Relaxed structures from a DFT study of the etch step *Ti + *OH + HCl(g) → *Ti-Cl + H2O(g) (HCl turning OH into H2O, with its Cl going to Ti; once the site has reacted with 1 HCl) on bare tetragonal SrTiO3(001), TiO2-ended

They can include metastable forms and reference structures, such as a clean host or a free molecule. Learned potentials proposed many of the starting structures, and made any amorphous part.

A slab (Cl2O63Sr16Ti24), relaxed in r2SCAN+rVV10 with the first 40 atoms held:
105
Lattice="11.0046 0 0 0 11.0046 0 0 0 25" pbc="T T F"
O 1.368 1.44 6.019
O 4.113 1.425 6.011
O 6.871 1.44 6.019
O 9.615 1.425 6.011
O 1.376 4.192 6.007
O 4.133 4.176 6
O 6.878 4.192 6.007
O 9.636 4.176 6
O 1.368 6.943 6.019
O 4.113 6.928 6.011
O 6.871 6.943 6.019
O 9.615 6.928 6.011
O 1.376 9.694 6.007
O 4.133 9.679 6
O 6.878 9.694 6.007
O 9.636 9.679 6
Ti 2.747 2.672 6.094
Ti 8.249 2.672 6.094
Ti 5.495 5.42 6.092
Ti 10.997 5.42 6.092
Ti 2.747 8.175 6.094
Ti 8.249 8.175 6.094
Ti 5.495 10.922 6.092
Ti 10.997 10.922 6.092
Sr -0.001 2.709 7.84
Sr 5.502 2.709 7.84
Sr 2.739 5.46 7.839
Sr 8.241 5.46 7.839
Sr -0.001 8.211 7.84
Sr 5.502 8.211 7.84
Sr 2.739 10.963 7.839
Sr 8.241 10.963 7.839
O 5.492 0.015 7.94
O 10.994 0.015 7.94
O 2.755 2.787 7.94
O 8.258 2.787 7.94
O 5.492 5.518 7.94
O 10.994 5.518 7.94
O 2.755 8.29 7.94
O 8.258 8.29 7.94
O 1.469 1.302 9.811
O 6.969 6.816 9.806
O 6.965 1.315 9.861
O 4.23 1.47 9.897
O 9.709 1.483 9.895
Ti 8.234 2.692 9.882
O 1.299 4.074 9.904
O 6.801 4.074 9.898
O 9.553 4.228 9.926
Ti 5.473 5.467 9.883
Ti 10.973 5.455 9.884
O 1.463 6.81 9.864
O 4.216 6.976 9.874
O 9.717 6.983 9.889
Ti 2.71 8.204 9.875
Ti 8.217 8.203 9.878
O 1.313 9.554 9.902
O 6.816 9.573 9.888
O 4.062 9.724 9.924
Ti 5.465 10.98 9.874
Ti 2.7 2.69 9.987
O 4.064 4.228 10.013
O 9.562 9.721 10.017
Ti 10.988 10.979 9.991
O 5.551 0.017 11.837
O 8.221 2.731 11.837
O 0.021 5.551 11.84
O 5.622 5.643 11.85
O 2.759 8.213 11.835
Sr 2.732 10.984 11.847
Sr 8.209 0.005 11.913
O 0.142 0.121 11.871
O 2.643 2.61 11.876
Sr 5.479 2.745 11.877
Sr 10.969 2.755 11.909
Sr 2.7 5.513 11.909
Sr 8.242 5.47 11.885
O 8.143 8.134 11.856
Sr 10.969 8.237 11.885
Sr 5.433 8.303 11.85
O 4.201 4.176 13.636
O 9.591 9.562 13.644
Ti 5.385 0.024 13.675
O 4.075 1.349 13.668
O 9.727 1.35 13.684
Ti 8.153 2.748 13.686
O 1.417 4.046 13.68
O 6.915 4.099 13.741
O 9.672 4.118 13.728
Ti 10.905 5.502 13.687
Ti 5.519 5.648 13.676
Ti 8.116 8.233 13.682
Ti 2.643 8.282 13.677
O 4.165 9.635 13.729
O 1.422 9.695 13.661
O 6.906 1.36 13.796
O 1.429 6.899 13.793
O 4.189 6.885 13.765
O 9.673 6.856 13.76
O 6.895 9.583 13.755
Ti 2.919 2.996 13.929
Ti 10.769 10.844 13.923
O 6.934 6.827 13.954
Cl 0.146 0.029 16.126
Cl 2.742 2.638 16.135
